Relaxed structures from a DFT study of S on C's site at the C core of the basal 90° Shockley partial in SiC (P63mc)

They can include metastable forms and reference structures, such as a clean host or a free molecule. Learned potentials proposed many of the starting structures, and made any amorphous part.

The defect in the dipole's cell (C447SSi448), relaxed in r2SCAN:
896
Lattice="19.5527 -20.1928 -1.5565 17.7566 20.1928 1.5522 0 0 12.3107" pbc="T T T"
Si 8.748 -2.285 -0.168
C 8.862 -5.533 -0.058
S 10.705 -3.032 -0.057
C 17.578 -17.965 -0.012
Si 19.369 -17.342 -0.006
C 19.455 -15.449 -0.008
Si 15.94 -14.796 -0.01
Si 21.244 -14.824 -0.009
C 15.972 -12.906 -0.01
C 21.284 -12.921 -0.011
Si 14.208 -12.277 -0.011
Si 19.513 -12.287 -0.011
Si 24.854 -12.31 -0.018
C 14.207 -10.404 -0.012
C 19.521 -10.395 -0.011
C 24.866 -10.399 -0.013
Si 12.432 -9.8 -0.013
Si 17.744 -9.764 -0.011
Si 23.085 -9.756 -0.012
Si 28.433 -9.762 -0.015
C 12.412 -7.925 -0.017
C 17.721 -7.872 -0.011
C 23.077 -7.845 -0.01
C 28.442 -7.832 -0.009
Si 8.864 -7.392 -0.034
Si 14.172 -7.281 -0.012
Si 19.491 -7.24 -0.011
Si 24.859 -7.199 -0.009
Si 30.234 -7.207 -0.017
C 14.123 -5.401 -0.01
C 19.437 -5.351 -0.01
C 24.83 -5.287 -0.005
C 30.26 -5.289 -0.021
Si 10.638 -5.127 -0.015
Si 5.398 -4.816 -0.017
Si 15.872 -4.742 -0.012
Si 21.203 -4.706 -0.011
Si 32.079 -4.69 -0.011
Si 26.619 -4.619 0.03
C 5.477 -2.928 -0.012
C 15.765 -2.851 -0.008
C 21.09 -2.811 -0.014
C 32.162 -2.784 -0.016
Si 3.775 -2.239 0.016
Si 13.978 -2.237 -0.024
Si 19.27 -2.196 -0.011
Si 24.644 -2.117 0.01
Si 30.374 -2.109 -0.029
C 13.755 -0.353 -0.008
C 19.066 -0.311 -0.007
C 36.008 -0.304 -0.004
C 26.565 -2.685 0.09
C 4.044 -0.347 0.077
Si 5.919 0.244 0.126
Si 11.946 0.244 0.053
Si 27.172 0.536 0.369
Si 9.359 0.226 1.267
C 8.042 -3.038 1.389
Si 25.083 0.534 1.401
C 8.963 2.108 1.438
C 20.23 -17.98 1.536
Si 22.038 -17.362 1.54
C 22.119 -15.466 1.532
C 16.807 -15.433 1.528
Si 23.92 -14.851 1.525
Si 18.585 -14.808 1.529
C 13.327 -12.884 1.529
C 18.624 -12.912 1.528
C 23.954 -12.939 1.523
Si 16.858 -12.281 1.528
Si 22.179 -12.295 1.527
C 11.55 -10.414 1.529
C 16.861 -10.398 1.527
C 22.191 -10.395 1.527
C 27.539 -10.408 1.523
Si 9.771 -9.819 1.527
Si 15.086 -9.777 1.528
Si 20.409 -9.762 1.528
Si 25.761 -9.755 1.526
C 9.763 -7.951 1.515
C 15.063 -7.893 1.526
C 20.392 -7.862 1.528
C 25.762 -7.832 1.529
Si 11.539 -7.362 1.543
Si 16.825 -7.254 1.527
Si 22.168 -7.226 1.528
Si 27.549 -7.189 1.534
C 6.248 -5.462 1.52
C 11.517 -5.492 1.55
C 16.771 -5.369 1.528
C 22.12 -5.331 1.529
C 27.557 -5.269 1.546
Si 8.015 -4.889 1.471
Si 13.25 -4.787 1.533
Si 18.528 -4.724 1.527
Si 23.893 -4.677 1.532
Si 29.384 -4.657 1.532
C 2.88 -2.873 1.547
C 18.414 -2.831 1.527
C 23.779 -2.782 1.533
C 29.455 -2.76 1.533
Si 6.337 -2.359 1.549
Si 16.611 -2.212 1.529
Si 21.943 -2.175 1.529
Si 33.114 -2.174 1.528
C 16.386 -0.328 1.544
C 21.7 -0.293 1.526
C 33.358 -0.281 1.502
Si 19.901 0.329 1.534
Si 35.159 0.336 1.526
Si 29.926 0.393 1.524
C 14.383 2.184 1.543
C 19.731 2.221 1.536
C 24.914 2.385 1.549
Si 10.754 2.769 1.52
Si 16.157 2.823 1.538
Si 21.473 2.864 1.536
Si 31.859 2.893 1.545
C 5.249 4.697 1.539
C 10.688 4.667 1.533
C 16.07 4.715 1.538
C 21.399 4.749 1.543
C 31.922 4.779 1.544
Si 7.058 5.308 1.512
Si 12.472 5.32 1.536
Si 17.84 5.356 1.539
Si 23.148 5.402 1.55
Si 28.427 5.455 1.548
C 7.078 7.23 1.528
C 12.444 7.23 1.539
C 17.799 7.251 1.541
C 23.119 7.281 1.547
C 28.427 7.32 1.543
Si 10.655 7.854 1.537
Si 16.013 7.871 1.541
Si 21.342 7.885 1.544
Si 26.651 7.91 1.549
C 10.658 9.773 1.541
C 16.007 9.766 1.543
C 21.327 9.764 1.543
C 26.642 9.772 1.54
Si 14.228 10.402 1.543
Si 19.556 10.395 1.543
Si 24.86 10.371 1.541
C 24.852 12.238 1.537
C 14.25 12.309 1.547
C 19.568 12.286 1.545
Si 16.037 12.929 1.547
Si 21.342 12.896 1.544
C 21.382 14.778 1.546
C 13.184 -2.883 1.555
Si 27.662 -2.094 1.607
C 11.144 -0.373 1.625
C 1.338 -0.318 1.555
Si 3.144 0.303 1.574
Si 14.557 0.292 1.558
C 3.351 2.194 1.556
C 30.084 2.287 1.558
Si 5.18 2.797 1.551
Si 26.665 2.989 1.601
C 26.667 4.845 1.573
C 16.092 14.823 1.55
Si 17.887 15.449 1.551
C 17.999 17.345 1.558
Si 16.251 17.994 1.554
Si 11.49 -2.186 1.74
C 28.157 -0.24 1.737
C 6.73 -0.528 1.773
C 8.252 -0.529 2.517
Si 8.791 -2.348 2.929
C 8.877 -5.48 3.026
Si 24.686 -2.121 3.041
C 24.417 -0.238 2.997
C 30.819 -0.25 3.015
Si 22.562 0.359 3.043
Si 7.94 2.729 2.987
C 7.953 4.647 3.033
C 17.573 -17.964 3.067
Si 19.365 -17.341 3.072
C 19.452 -15.448 3.069
Si 15.951 -14.783 3.068
Si 21.241 -14.822 3.069
C 15.979 -12.898 3.068
C 21.282 -12.92 3.066
Si 14.211 -12.28 3.069
Si 19.512 -12.287 3.067
Si 24.856 -12.311 3.06
C 14.21 -10.407 3.068
C 19.521 -10.396 3.067
C 24.867 -10.399 3.064
Si 12.436 -9.806 3.07
Si 17.743 -9.766 3.067
Si 23.085 -9.756 3.066
Si 28.433 -9.76 3.065
C 12.425 -7.938 3.071
C 17.72 -7.873 3.066
C 23.077 -7.846 3.067
C 28.441 -7.831 3.074
Si 8.881 -7.346 3.051
Si 14.179 -7.284 3.066
Si 19.49 -7.241 3.067
Si 24.859 -7.2 3.068
Si 30.234 -7.207 3.076
C 14.133 -5.404 3.066
C 19.436 -5.352 3.067
C 24.833 -5.29 3.068
C 30.261 -5.289 3.084
Si 5.399 -4.823 3.073
Si 10.617 -4.837 3.064
Si 15.88 -4.745 3.069
Si 21.201 -4.708 3.067
Si 32.086 -4.698 3.075
Si 26.623 -4.622 3.075
C 5.478 -2.945 3.089
C 10.564 -2.936 3.097
C 15.786 -2.851 3.076
C 21.084 -2.816 3.066
C 32.181 -2.803 3.079
C 26.574 -2.689 3.077
Si 3.769 -2.248 3.089
Si 14.011 -2.237 3.103
Si 19.267 -2.198 3.067
Si 30.411 -2.113 3.07
C 3.964 -0.35 3.117
C 13.705 -0.357 3.131
C 19.051 -0.314 3.062
C 35.997 -0.302 3.077
Si 0.498 0.322 3.097
Si 17.249 0.314 3.071
Si 32.562 0.36 3.053
C 6.066 2.132 3.076
C 11.667 2.143 3.095
C 17.076 2.207 3.073
C 22.359 2.246 3.077
C 32.71 2.255 3.077
C 27.528 2.376 3.147
Si 13.462 2.794 3.086
Si 18.83 2.844 3.072
Si 24.074 2.928 3.099
Si 34.485 2.87 3.078
Si 29.278 2.997 3.093
C 13.381 4.69 3.077
C 18.744 4.732 3.077
C 24.033 4.8 3.099
C 29.302 4.85 3.083
Si 9.759 5.285 3.067
Si 15.161 5.339 3.079
Si 20.503 5.373 3.08
Si 25.784 5.442 3.107
Si 31.072 5.434 3.083
C 9.758 7.212 3.075
C 15.124 7.242 3.08
C 20.464 7.262 3.082
C 25.77 7.309 3.092
Si 7.978 7.864 3.071
Si 13.334 7.863 3.08
Si 18.683 7.878 3.08
Si 23.993 7.899 3.087
Si 29.312 7.914 3.083
C 13.332 9.769 3.082
C 18.671 9.765 3.082
C 23.981 9.766 3.082
Si 11.552 10.419 3.081
Si 16.897 10.399 3.082
Si 22.208 10.386 3.082
C 11.567 12.343 3.085
C 16.916 12.297 3.085
C 22.211 12.267 3.082
Si 18.695 12.917 3.085
Si 23.982 12.861 3.078
Si 13.365 12.95 3.084
C 18.748 14.807 3.089
C 13.409 14.851 3.086
Si 20.531 15.426 3.088
Si 15.218 15.467 3.088
C 15.325 17.365 3.09
Si 18.903 17.979 3.098
Si 5.756 0.243 3.161
Si 11.828 0.258 3.214
Si 27.877 0.563 3.442
Si 8.323 0.217 4.319
C 8.046 -3.011 4.506
Si 29.97 0.539 4.473
C 8.793 2.085 4.513
C 20.228 -17.978 4.61
Si 22.035 -17.358 4.615
C 22.118 -15.464 4.607
C 16.805 -15.435 4.608
Si 18.584 -14.809 4.609
Si 23.919 -14.848 4.601
C 13.324 -12.891 4.608
C 18.624 -12.913 4.607
C 23.953 -12.938 4.599
Si 16.858 -12.281 4.608
Si 22.179 -12.295 4.604
C 11.55 -10.414 4.606
C 16.861 -10.397 4.607
C 22.191 -10.394 4.605
C 27.539 -10.41 4.601
Si 9.774 -9.812 4.601
Si 15.087 -9.775 4.606
Si 20.41 -9.761 4.606
Si 25.761 -9.754 4.604
C 9.766 -7.947 4.587
C 15.064 -7.891 4.606
C 20.394 -7.86 4.605
C 25.761 -7.831 4.607
Si 11.53 -7.326 4.596
Si 16.827 -7.255 4.606
Si 22.171 -7.223 4.606
Si 27.544 -7.18 4.613
C 6.253 -5.466 4.602
C 11.51 -5.461 4.586
C 16.774 -5.37 4.607
C 22.127 -5.326 4.605
C 27.535 -5.245 4.625
Si 8.014 -4.869 4.566
Si 13.252 -4.793 4.609
Si 18.53 -4.725 4.607
Si 23.905 -4.67 4.605
Si 29.338 -4.606 4.609
C 2.879 -2.867 4.627
C 13.187 -2.911 4.614
C 18.421 -2.833 4.608
C 23.814 -2.767 4.595
C 29.337 -2.631 4.605
Si 6.365 -2.298 4.622
Si 16.625 -2.212 4.615
Si 21.956 -2.173 4.597
Si 33.124 -2.175 4.61
C 1.353 -0.317 4.644
C 16.419 -0.327 4.61
C 21.703 -0.293 4.571
C 33.358 -0.282 4.608
Si 14.611 0.297 4.629
Si 19.904 0.329 4.589
Si 35.156 0.337 4.619
Si 25.122 0.385 4.597
C 3.364 2.189 4.639
C 14.407 2.189 4.613
C 19.727 2.221 4.608
C 24.961 2.284 4.63
C 30.142 2.39 4.622
Si 10.687 2.699 4.608
Si 5.2 2.784 4.636
Si 16.17 2.829 4.613
Si 21.467 2.865 4.612
Si 31.892 2.936 4.618
C 10.655 4.628 4.612
C 5.255 4.688 4.62
C 16.077 4.719 4.615
C 21.397 4.751 4.618
C 26.664 4.832 4.649
C 31.942 4.808 4.62
Si 7.064 5.297 4.594
Si 12.455 5.303 4.614
Si 17.844 5.358 4.617
Si 23.142 5.414 4.626
Si 28.427 5.445 4.632
C 7.08 7.224 4.607
C 12.436 7.221 4.616
C 17.801 7.254 4.619
C 23.115 7.289 4.625
C 28.427 7.313 4.624
Si 10.653 7.856 4.615
Si 16.015 7.872 4.618
Si 21.339 7.888 4.621
Si 26.652 7.91 4.628
C 10.657 9.774 4.619
C 16.007 9.767 4.62
C 21.326 9.766 4.621
C 26.643 9.771 4.619
Si 14.229 10.405 4.621
Si 19.555 10.395 4.621
Si 24.867 10.38 4.619
C 14.249 12.312 4.623
C 19.567 12.285 4.623
C 24.865 12.253 4.614
Si 16.037 12.93 4.624
Si 21.34 12.895 4.623
C 16.092 14.825 4.627
C 21.381 14.776 4.625
Si 17.886 15.45 4.628
C 17.997 17.349 4.635
Si 16.247 17.994 4.632
Si 11.421 -2.352 4.661
Si 27.381 -2.066 4.673
C 6.577 -0.403 4.706
Si 3.171 0.299 4.673
Si 26.671 2.971 4.675
C 11.024 -0.522 4.83
C 26.897 -0.234 4.798
C 9.477 -0.557 5.512
Si 8.977 -2.386 5.975
C 17.578 -17.965 6.143
Si 19.369 -17.342 6.149
C 19.455 -15.449 6.147
Si 15.94 -14.796 6.146
Si 21.244 -14.823 6.147
C 15.971 -12.905 6.145
C 21.284 -12.921 6.144
Si 14.207 -12.276 6.145
Si 19.513 -12.288 6.145
Si 24.854 -12.31 6.138
C 14.206 -10.402 6.144
C 19.522 -10.396 6.144
C 24.866 -10.399 6.142
Si 12.431 -9.792 6.143
Si 17.744 -9.765 6.145
Si 23.085 -9.756 6.144
Si 28.433 -9.762 6.14
C 12.413 -7.918 6.139
C 17.723 -7.873 6.144
C 23.076 -7.845 6.145
C 28.442 -7.832 6.147
Si 8.882 -7.354 6.124
Si 14.173 -7.28 6.145
Si 19.492 -7.24 6.145
Si 24.859 -7.199 6.147
Si 30.234 -7.207 6.139
C 8.889 -5.505 6.097
C 14.131 -5.404 6.148
C 19.44 -5.351 6.144
C 30.259 -5.289 6.135
Si 10.645 -4.882 6.142
Si 5.401 -4.814 6.139
Si 15.877 -4.744 6.148
Si 21.205 -4.706 6.144
Si 32.079 -4.69 6.144
C 10.654 -3.057 6.147
C 5.476 -2.928 6.141
C 15.783 -2.854 6.149
C 21.095 -2.812 6.139
C 32.161 -2.784 6.14
Si 19.279 -2.196 6.143
Si 30.374 -2.108 6.127
C 19.08 -0.311 6.137
C 24.238 -0.263 6.1
C 30.641 -0.217 6.079
Si 17.272 0.314 6.145
Si 22.494 0.349 6.124
Si 32.495 0.371 6.125
C 11.702 2.137 6.137
C 22.349 2.245 6.148
Si 7.955 2.725 6.102
Si 13.477 2.809 6.145
C 7.958 4.647 6.13
C 13.387 4.7 6.149
Si 7.979 7.863 6.149
C 24.83 -5.287 6.151
Si 26.619 -4.619 6.186
C 26.566 -2.685 6.246
Si 3.777 -2.237 6.17
Si 14.001 -2.24 6.16
Si 24.645 -2.117 6.165
C 13.805 -0.352 6.168
C 4.043 -0.346 6.233
C 36.006 -0.304 6.151
Si 12.005 0.25 6.211
Si 0.493 0.323 6.17
C 6.096 2.142 6.191
C 17.08 2.208 6.151
C 32.698 2.256 6.156
C 27.517 2.353 6.226
Si 18.833 2.843 6.151
Si 24.068 2.932 6.152
Si 29.27 2.945 6.176
Si 34.481 2.867 6.16
C 18.746 4.732 6.156
C 24.03 4.801 6.158
C 29.295 4.818 6.169
Si 9.762 5.282 6.151
Si 15.165 5.344 6.153
Si 20.504 5.373 6.158
Si 25.784 5.44 6.181
Si 31.065 5.423 6.161
C 9.76 7.211 6.154
C 15.126 7.245 6.156
C 20.465 7.262 6.16
C 25.77 7.308 6.168
Si 13.335 7.86 6.155
Si 18.684 7.879 6.159
Si 23.994 7.9 6.163
Si 29.311 7.916 6.162
C 13.334 9.766 6.158
C 18.671 9.766 6.16
C 23.983 9.768 6.158
Si 11.555 10.414 6.159
Si 16.897 10.399 6.16
Si 22.209 10.387 6.159
C 11.573 12.332 6.163
C 16.916 12.298 6.163
C 22.214 12.268 6.16
Si 13.367 12.948 6.164
Si 18.695 12.917 6.163
Si 23.987 12.862 6.157
C 13.415 14.847 6.168
C 18.748 14.808 6.166
Si 20.531 15.429 6.167
Si 15.221 15.465 6.167
C 15.33 17.364 6.171
Si 18.903 17.98 6.178
Si 5.921 0.246 6.292
Si 27.172 0.536 6.525
Si 9.414 0.211 7.361
C 8.054 -3.027 7.515
Si 8.023 -4.875 7.614
Si 25.081 0.533 7.557
C 8.97 2.096 7.575
C 20.229 -17.98 7.691
Si 22.038 -17.362 7.696
C 22.119 -15.466 7.688
C 16.807 -15.433 7.684
Si 23.92 -14.851 7.681
Si 18.585 -14.808 7.684
C 13.327 -12.884 7.684
C 18.624 -12.912 7.683
C 23.954 -12.939 7.679
Si 16.858 -12.281 7.683
Si 22.179 -12.295 7.683
C 11.549 -10.414 7.681
C 16.861 -10.398 7.682
C 22.191 -10.395 7.683
C 27.54 -10.41 7.679
Si 9.773 -9.81 7.68
Si 15.087 -9.775 7.683
Si 20.41 -9.762 7.684
Si 25.761 -9.756 7.681
C 9.765 -7.944 7.67
C 15.065 -7.892 7.682
C 20.392 -7.862 7.684
C 25.762 -7.833 7.685
Si 11.531 -7.323 7.681
Si 16.827 -7.254 7.683
Si 22.168 -7.226 7.684
Si 27.549 -7.189 7.69
C 6.251 -5.459 7.674
C 11.51 -5.464 7.689
C 16.775 -5.371 7.684
C 22.121 -5.332 7.685
C 27.557 -5.269 7.702
Si 13.243 -4.772 7.686
Si 18.531 -4.724 7.683
Si 23.894 -4.677 7.687
Si 29.384 -4.657 7.688
C 2.876 -2.873 7.698
C 13.176 -2.885 7.689
C 18.427 -2.833 7.68
C 23.78 -2.783 7.689
C 29.454 -2.76 7.689
Si 6.361 -2.355 7.681
Si 11.405 -2.279 7.683
Si 16.629 -2.211 7.685
Si 21.944 -2.176 7.685
Si 33.114 -2.174 7.684
C 11.152 -0.402 7.684
C 1.335 -0.317 7.709
C 16.442 -0.328 7.679
C 21.7 -0.293 7.681
C 33.358 -0.281 7.657
Si 3.14 0.304 7.726
Si 14.64 0.319 7.702
Si 19.902 0.328 7.688
Si 35.158 0.336 7.681
Si 29.926 0.393 7.68
C 3.349 2.195 7.71
C 14.4 2.201 7.683
C 19.73 2.221 7.691
C 30.084 2.287 7.714
C 24.913 2.385 7.705
Si 10.772 2.74 7.686
Si 5.18 2.799 7.705
Si 16.165 2.832 7.69
Si 21.472 2.864 7.691
Si 31.859 2.893 7.7
C 5.248 4.698 7.695
C 10.693 4.654 7.688
C 16.076 4.721 7.692
C 21.399 4.749 7.698
C 26.666 4.845 7.728
C 31.922 4.779 7.699
Si 7.058 5.307 7.669
Si 12.473 5.314 7.694
Si 17.843 5.359 7.695
Si 23.149 5.402 7.705
Si 28.427 5.455 7.704
C 7.078 7.229 7.685
C 12.445 7.227 7.695
C 17.801 7.254 7.697
C 23.119 7.281 7.702
C 28.426 7.319 7.699
Si 10.656 7.853 7.694
Si 16.014 7.871 7.697
Si 21.342 7.886 7.699
Si 26.651 7.913 7.704
C 10.658 9.772 7.697
C 16.007 9.766 7.699
C 21.328 9.764 7.698
C 26.644 9.775 7.695
Si 14.228 10.402 7.699
Si 19.556 10.395 7.699
Si 24.867 10.38 7.697
C 24.865 12.248 7.693
C 14.25 12.309 7.702
C 19.569 12.286 7.701
Si 16.037 12.929 7.702
Si 21.343 12.897 7.699
C 16.092 14.823 7.705
C 21.383 14.778 7.701
Si 17.886 15.449 7.706
C 17.997 17.345 7.713
Si 16.25 17.994 7.709
Si 27.662 -2.094 7.762
Si 26.664 2.989 7.756
C 6.737 -0.521 7.922
C 28.157 -0.24 7.892
C 8.279 -0.524 8.639
Si 8.8 -2.35 9.048
Si 7.946 2.716 9.132
C 17.574 -17.965 9.223
Si 19.365 -17.341 9.227
C 19.452 -15.448 9.225
Si 15.951 -14.783 9.224
Si 21.241 -14.822 9.224
C 15.979 -12.898 9.223
C 21.282 -12.92 9.222
Si 14.211 -12.279 9.224
Si 19.512 -12.287 9.223
Si 24.856 -12.313 9.215
C 14.209 -10.407 9.222
C 19.521 -10.396 9.223
C 24.867 -10.4 9.22
Si 12.436 -9.804 9.216
Si 17.743 -9.766 9.223
Si 23.085 -9.757 9.222
Si 28.433 -9.761 9.22
C 12.424 -7.937 9.207
C 17.72 -7.873 9.223
C 23.077 -7.846 9.223
C 28.442 -7.832 9.229
Si 8.877 -7.344 9.201
Si 14.176 -7.277 9.217
Si 19.49 -7.241 9.223
Si 24.859 -7.201 9.223
Si 30.234 -7.207 9.231
C 8.872 -5.483 9.179
C 14.131 -5.401 9.22
C 19.436 -5.353 9.224
C 24.833 -5.29 9.223
C 30.261 -5.29 9.239
Si 5.399 -4.823 9.22
Si 10.609 -4.822 9.202
Si 15.877 -4.736 9.221
Si 21.201 -4.708 9.223
Si 32.086 -4.698 9.23
Si 26.622 -4.622 9.23
C 10.528 -2.96 9.155
C 5.474 -2.945 9.221
C 15.79 -2.85 9.216
C 21.085 -2.816 9.223
C 32.181 -2.803 9.235
C 26.574 -2.689 9.233
Si 3.767 -2.247 9.234
Si 14 -2.2 9.222
Si 19.269 -2.198 9.224
Si 24.685 -2.121 9.198
Si 30.411 -2.113 9.226
C 13.852 -0.302 9.232
C 19.057 -0.314 9.221
C 35.996 -0.302 9.233
C 24.415 -0.238 9.154
C 30.819 -0.25 9.17
Si 17.256 0.313 9.228
Si 22.558 0.359 9.201
Si 32.562 0.36 9.208
C 6.065 2.131 9.228
C 11.684 2.073 9.239
C 17.074 2.208 9.23
C 22.358 2.246 9.233
C 32.711 2.255 9.233
Si 13.454 2.767 9.235
Si 18.828 2.843 9.229
Si 34.485 2.87 9.233
Si 29.278 2.997 9.248
C 7.956 4.639 9.186
C 13.381 4.677 9.231
C 18.745 4.732 9.233
C 29.302 4.85 9.238
Si 9.765 5.272 9.222
Si 15.158 5.334 9.234
Si 20.503 5.373 9.236
Si 31.072 5.435 9.238
C 9.759 7.205 9.231
C 15.123 7.24 9.235
C 20.464 7.262 9.237
C 25.77 7.309 9.246
Si 7.98 7.861 9.226
Si 13.334 7.859 9.236
Si 18.684 7.879 9.236
Si 23.994 7.901 9.241
Si 29.311 7.915 9.238
C 13.332 9.767 9.238
C 18.672 9.766 9.237
C 23.982 9.768 9.235
Si 11.553 10.418 9.237
Si 16.897 10.399 9.238
Si 22.209 10.388 9.237
C 11.567 12.343 9.24
C 16.916 12.297 9.24
C 22.214 12.268 9.237
Si 18.695 12.917 9.24
Si 23.986 12.865 9.23
Si 13.365 12.95 9.24
C 18.748 14.806 9.244
C 13.409 14.851 9.241
Si 20.531 15.426 9.242
Si 15.218 15.466 9.244
C 15.324 17.365 9.246
C 3.959 -0.351 9.266
Si 11.93 0.082 9.274
Si 5.751 0.244 9.301
Si 0.498 0.321 9.252
C 27.528 2.376 9.303
Si 24.073 2.928 9.254
C 24.033 4.799 9.255
Si 25.784 5.442 9.262
Si 18.901 17.979 9.252
Si 27.877 0.563 9.598
Si 11.6 -2 10.316
Si 8.324 0.222 10.47
C 8.023 -3.004 10.643
Si 29.97 0.539 10.628
C 9.763 -7.955 10.74
Si 11.536 -7.355 10.73
C 11.51 -5.487 10.725
Si 8.008 -4.872 10.707
C 21.699 -0.293 10.731
C 8.794 2.076 10.669
Si 10.699 2.653 10.74
Si 7.066 5.292 10.746
C 20.229 -17.979 10.765
Si 22.036 -17.359 10.77
C 22.119 -15.464 10.762
C 16.805 -15.435 10.763
Si 18.584 -14.809 10.764
Si 23.92 -14.85 10.756
C 13.324 -12.891 10.763
C 18.623 -12.913 10.763
C 23.954 -12.939 10.754
Si 16.858 -12.281 10.763
Si 22.179 -12.295 10.759
C 11.551 -10.414 10.758
C 16.86 -10.397 10.762
C 22.191 -10.395 10.76
C 27.539 -10.411 10.755
Si 9.772 -9.819 10.753
Si 15.086 -9.774 10.76
Si 20.41 -9.761 10.761
Si 25.761 -9.755 10.759
C 15.061 -7.889 10.76
C 20.394 -7.86 10.761
C 25.761 -7.831 10.763
Si 16.825 -7.252 10.761
Si 22.171 -7.223 10.762
Si 27.544 -7.18 10.768
C 6.249 -5.465 10.756
C 16.771 -5.368 10.762
C 22.127 -5.326 10.762
C 27.535 -5.245 10.78
Si 13.246 -4.775 10.753
Si 18.527 -4.724 10.762
Si 23.905 -4.67 10.761
Si 29.338 -4.606 10.764
C 2.882 -2.867 10.779
C 13.191 -2.909 10.752
C 18.416 -2.833 10.764
C 23.813 -2.767 10.752
C 29.337 -2.631 10.761
Si 6.33 -2.295 10.75
Si 16.615 -2.213 10.762
Si 21.954 -2.173 10.755
Si 33.125 -2.175 10.765
Si 27.381 -2.066 10.828
C 6.564 -0.404 10.841
C 1.353 -0.318 10.799
C 16.428 -0.33 10.777
C 33.359 -0.283 10.763
Si 3.172 0.298 10.825
Si 14.628 0.308 10.768
Si 19.898 0.328 10.751
Si 35.156 0.337 10.775
Si 25.122 0.385 10.753
C 3.365 2.187 10.794
C 14.406 2.194 10.779
C 19.724 2.221 10.767
C 24.96 2.284 10.786
C 30.142 2.39 10.777
Si 5.201 2.782 10.788
Si 16.166 2.83 10.77
Si 21.465 2.864 10.769
Si 31.892 2.936 10.774
Si 26.67 2.971 10.83
C 10.659 4.607 10.762
C 5.256 4.686 10.775
C 16.077 4.719 10.771
C 21.396 4.75 10.774
C 26.664 4.832 10.804
C 31.942 4.808 10.775
Si 12.454 5.29 10.766
Si 17.843 5.358 10.772
Si 23.142 5.414 10.781
Si 28.427 5.445 10.787
C 7.081 7.22 10.761
C 12.436 7.214 10.771
C 17.801 7.253 10.774
C 23.115 7.288 10.779
C 28.427 7.313 10.779
Si 10.654 7.852 10.769
Si 16.014 7.87 10.773
Si 21.339 7.888 10.776
Si 26.651 7.909 10.781
C 10.658 9.772 10.774
C 16.007 9.766 10.775
C 21.326 9.766 10.775
C 26.642 9.77 10.771
Si 14.229 10.404 10.775
Si 19.555 10.395 10.776
Si 24.866 10.38 10.773
C 14.249 12.311 10.778
C 19.567 12.285 10.778
C 24.863 12.251 10.769
Si 16.037 12.93 10.779
Si 21.34 12.895 10.776
C 16.092 14.824 10.782
C 21.381 14.776 10.779
Si 17.886 15.45 10.783
C 17.997 17.348 10.79
Si 16.247 17.994 10.787
C 26.897 -0.234 10.953
C 10.828 -0.502 11.087
C 9.358 -0.53 11.803
C 30.641 -0.217 12.235
C 24.238 -0.262 12.256
Si 0.494 0.323 12.326
Si 17.252 0.312 12.314
Si 22.494 0.35 12.281
Si 32.495 0.371 12.281
C 6.097 2.138 12.346
C 11.687 2.133 12.306
C 17.074 2.206 12.312
C 22.349 2.245 12.303
C 32.699 2.256 12.312
Si 7.954 2.722 12.255
Si 13.466 2.799 12.303
Si 18.829 2.841 12.309
Si 24.068 2.932 12.308
Si 29.27 2.945 12.331
Si 34.481 2.867 12.315
C 7.959 4.643 12.285
C 13.383 4.693 12.309
C 18.744 4.73 12.311
C 24.03 4.802 12.313
C 29.295 4.819 12.324
Si 9.764 5.277 12.295
Si 15.162 5.34 12.308
Si 20.503 5.372 12.314
Si 25.784 5.439 12.336
Si 31.065 5.423 12.316
C 9.76 7.208 12.306
C 15.125 7.242 12.311
C 20.464 7.261 12.315
C 25.77 7.307 12.323
Si 7.98 7.861 12.303
Si 13.334 7.859 12.309
Si 18.683 7.878 12.314
Si 23.993 7.898 12.317
Si 29.312 7.915 12.315
C 13.333 9.765 12.312
C 18.671 9.765 12.315
C 23.981 9.765 12.312
Si 11.555 10.413 12.313
Si 16.897 10.399 12.315
Si 22.208 10.386 12.314
C 11.573 12.332 12.318
C 16.916 12.298 12.318
C 22.212 12.267 12.314
Si 13.367 12.948 12.319
Si 18.695 12.917 12.318
Si 23.983 12.86 12.308
C 13.415 14.847 12.323
C 18.748 14.808 12.321
Si 20.532 15.428 12.321
Si 15.221 15.465 12.322
C 15.331 17.363 12.326
Si 18.905 17.98 12.333
C 27.517 2.353 12.381
